Relaxed surfaces of CaMnZnP2 (P2/m)

Miller indices refer to the conventional cell with roughly a = 6.8 Å, b = 4.0 Å, c = 7.0 Å, beta = 90.3°. A slab's termination, or an adsorbate's site, needn't be the most stable one. Unless it was free, the lattice is the bulk crystal's, which may come from another functional.

A (11-1) slab (16 Ca, 16 Mn, 32 P and 16 Zn atoms), relaxed in r2SCAN:
80
Lattice="7.9146 0 0 3.7562 15.6026 0 0 0 26.2061" pbc="T T F"
Mn 5.713 1.509 7.842
Mn 3.634 9.31 7.842
Zn 4.706 5.472 8.012
Zn 10.541 13.273 8.012
P 5.333 7.699 8.146
P 11.168 15.501 8.146
P 6.349 3.782 8.188
P 4.269 11.583 8.188
Ca 1.019 2.399 8.471
Ca 7.874 6.284 8.457
Ca 6.854 10.2 8.471
Ca 5.795 14.085 8.457
P 3.543 0.98 8.626
P 2.51 4.884 8.617
P 9.379 8.781 8.626
P 8.346 12.685 8.617
Mn 4.162 3.214 9.361
Zn 3.024 7.112 9.435
Mn 9.998 11.015 9.361
Zn 8.859 14.913 9.435
Zn 6.717 3.886 10.601
Mn 5.627 7.783 10.611
Zn 4.638 11.687 10.601
Mn 11.462 15.584 10.611
P 8.366 2.233 11.316
P 7.314 6.145 11.314
P 6.287 10.034 11.316
P 5.235 13.946 11.314
Ca 3.041 0.854 11.541
Ca 2.001 4.748 11.543
Ca 8.876 8.655 11.541
Ca 7.837 12.55 11.543
P 4.585 3.352 11.784
P 3.544 7.267 11.794
P 10.42 11.153 11.784
P 9.38 15.068 11.794
Mn 6.266 1.723 12.475
Zn 5.17 5.596 12.487
Mn 4.187 9.525 12.475
Zn 11.005 13.398 12.487
Zn 0.871 2.377 13.719
Mn 7.69 6.25 13.731
Zn 6.707 10.178 13.719
Mn 5.611 14.051 13.731
P 2.497 0.706 14.412
P 1.456 4.621 14.422
P 8.332 8.507 14.412
P 7.292 12.422 14.422
Ca 4.04 3.225 14.663
Ca 3 7.119 14.666
Ca 9.876 11.026 14.663
Ca 8.836 14.921 14.666
P 6.642 1.828 14.893
P 5.59 5.74 14.89
P 4.563 9.629 14.893
P 3.511 13.541 14.89
Mn 0.414 0.191 15.595
Zn 7.239 4.087 15.605
Mn 6.25 7.992 15.595
Zn 5.16 11.888 15.605
Zn 3.018 0.861 16.771
Mn 1.879 4.759 16.845
Zn 8.853 8.663 16.771
Mn 7.714 12.561 16.845
P 3.531 3.09 17.589
P 2.498 6.993 17.58
P 9.366 10.891 17.589
P 8.334 14.795 17.58
Ca 6.082 1.69 17.75
Ca 5.023 5.574 17.735
Ca 4.003 9.491 17.75
Ca 10.858 13.375 17.735
P 7.607 4.191 18.018
P 5.528 11.992 18.018
P 0.709 0.274 18.06
P 6.544 8.075 18.06
Zn 1.336 2.502 18.194
Zn 7.171 10.303 18.194
Mn 8.243 6.465 18.364
Mn 6.164 14.266 18.364

A (102) slab (16 Ca, 16 Mn, 32 P and 16 Zn atoms), relaxed in r2SCAN:
80
Lattice="8.0363 0 0 0 15.3707 0 0 0 26.1832" pbc="T T F"
Mn 0 6.545 7.804
Mn 4.018 6.545 7.804
Zn 2.009 14.202 7.99
Zn 6.027 14.202 7.99
P 2.009 5.329 8.173
P 6.027 5.329 8.173
P 0 13.023 8.175
P 4.018 13.023 8.175
Ca 2.009 10.894 8.447
Ca 6.027 10.894 8.447
Ca 0 3.204 8.474
Ca 4.018 3.204 8.474
P 2.009 1.112 8.627
P 6.027 1.112 8.627
P 0 8.803 8.573
P 4.018 8.803 8.573
Zn 2.009 7.694 9.381
Zn 6.027 7.694 9.381
Mn 0 15.317 9.359
Mn 4.018 15.317 9.359
Zn 2.009 4.949 10.593
Zn 6.027 4.949 10.593
Mn 0 12.677 10.632
Mn 4.018 12.677 10.632
P 0 3.761 11.332
P 4.018 3.761 11.332
P 2.009 11.459 11.313
P 6.027 11.459 11.313
Ca 2.009 1.609 11.546
Ca 6.027 1.609 11.546
Ca 0 9.296 11.515
Ca 4.018 9.296 11.515
P 2.009 7.155 11.75
P 6.027 7.155 11.75
P 0 14.848 11.764
P 4.018 14.848 11.764
Mn 0 5.947 12.434
Mn 4.018 5.947 12.434
Zn 2.009 13.681 12.481
Zn 6.027 13.681 12.481
Mn 0 3.354 13.749
Mn 4.018 3.354 13.749
Zn 2.009 10.991 13.702
Zn 6.027 10.991 13.702
P 2.009 2.146 14.433
P 6.027 2.146 14.433
P 0 9.824 14.419
P 4.018 9.824 14.419
Ca 2.009 7.692 14.637
Ca 6.027 7.692 14.637
Ca 0 0.005 14.668
Ca 4.018 0.005 14.668
P 0 5.54 14.851
P 4.018 5.54 14.851
P 2.009 13.212 14.87
P 6.027 13.212 14.87
Zn 2.009 4.352 15.591
Zn 6.027 4.352 15.591
Mn 0 11.994 15.551
Mn 4.018 11.994 15.551
Zn 2.009 1.607 16.802
Zn 6.027 1.607 16.802
Mn 0 9.354 16.824
Mn 4.018 9.354 16.824
P 0 0.497 17.61
P 4.018 0.497 17.61
P 2.009 8.189 17.556
P 6.027 8.189 17.556
Ca 0 6.097 17.709
Ca 4.018 6.097 17.709
Ca 2.009 13.777 17.737
Ca 6.027 13.777 17.737
P 2.009 3.972 18.011
P 6.027 3.972 18.011
P 0 11.648 18.008
P 4.018 11.648 18.008
Zn 2.009 10.47 18.193
Zn 6.027 10.47 18.193
Mn 0 2.756 18.379
Mn 4.018 2.756 18.379

A (100) slab (8 Ca, 8 Mn, 16 P and 8 Zn atoms), relaxed in r2SCAN:
40
Lattice="7.0027 0 0 0 8.0363 0 0 0 26.9697" pbc="T T F"
Mn 4.721 0 7.613
Mn 4.721 4.018 7.613
Zn 1.206 2.009 7.859
Zn 1.206 6.027 7.859
P 2.378 0 8.172
P 5.89 2.009 8.193
P 2.378 4.018 8.172
P 5.89 6.027 8.193
Ca 0.033 0 10.093
Ca 3.552 2.009 10.063
Ca 0.033 4.018 10.093
Ca 3.552 6.027 10.063
P 4.698 0 11.878
P 1.216 2.009 11.886
P 4.698 4.018 11.878
P 1.216 6.027 11.886
Mn 2.378 0 12.644
Zn 5.889 2.009 12.584
Mn 2.378 4.018 12.644
Zn 5.889 6.027 12.584
Mn 4.758 0 14.326
Mn 4.758 4.018 14.326
Zn 1.247 2.009 14.385
Zn 1.247 6.027 14.385
P 2.438 0 15.091
P 5.919 2.009 15.083
P 2.438 4.018 15.091
P 5.919 6.027 15.083
Ca 0.1 0 16.877
Ca 3.583 2.009 16.907
Ca 0.1 4.018 16.877
Ca 3.583 6.027 16.907
P 4.757 0 18.798
P 1.246 2.009 18.777
P 4.757 4.018 18.798
P 1.246 6.027 18.777
Zn 5.929 2.009 19.11
Zn 5.929 6.027 19.11
Mn 2.414 0 19.357
Mn 2.414 4.018 19.357

A (101) slab (12 Ca, 12 Mn, 24 P and 12 Zn atoms), relaxed in r2SCAN:
60
Lattice="8.0363 0 0 -4.0181 9.8058 0 0 0 29.6282" pbc="T T F"
Ca 2.009 2.893 7.616
P 0.018 4.69 7.905
P 4 4.69 7.905
Zn -2.009 5.766 8.121
Zn 2.009 5.903 8.128
P -2.009 7.779 9.44
P 2.009 7.802 9.499
Mn 0.002 6.436 9.774
Mn 4.016 6.436 9.774
Mn -0.061 3.493 10.084
Mn 4.079 3.493 10.084
Ca 0.017 9.791 10.05
Ca 4.001 9.791 10.05
P 2.009 2.102 10.326
P 6.027 2.073 10.399
P -0.007 5.184 11.886
P 4.025 5.184 11.886
Zn 6.027 3.82 12.193
Zn 2.009 3.881 12.176
Ca -2.009 7.269 12.377
Ca 2.009 7.272 12.386
Zn 2.009 0.929 12.537
Zn 6.027 0.945 12.543
P -0.005 9.384 12.882
P 4.023 9.384 12.882
P 2.009 2.675 14.294
P 6.027 2.671 14.342
Mn 0.003 1.316 14.596
Mn 4.015 1.316 14.596
Ca 0 4.773 14.814
Ca 4.018 4.773 14.814
Mn -0.003 8.231 15.032
Mn 4.021 8.231 15.032
P -2.009 6.871 15.334
P 2.009 6.875 15.286
P 0.005 0.163 16.746
P 4.013 0.163 16.746
Zn -2.009 8.618 17.091
Zn 2.009 8.601 17.085
Ca 6.027 2.274 17.242
Ca 2.009 2.277 17.251
Zn 2.009 5.727 17.435
Zn -2.009 5.666 17.452
P 0.007 4.362 17.743
P 4.011 4.362 17.743
P 2.009 7.474 19.229
P -2.009 7.445 19.302
Mn 0.061 6.054 19.544
Mn 3.957 6.054 19.544
Ca 0.017 9.562 19.578
Ca 4.001 9.562 19.578
Mn -0.002 3.11 19.854
Mn 4.02 3.11 19.854
P 6.027 1.744 20.13
P 2.009 1.768 20.189
Zn 6.027 3.643 21.5
Zn 2.009 3.781 21.508
P -0.018 4.857 21.723
P 4.036 4.857 21.723
Ca -2.009 6.654 22.012
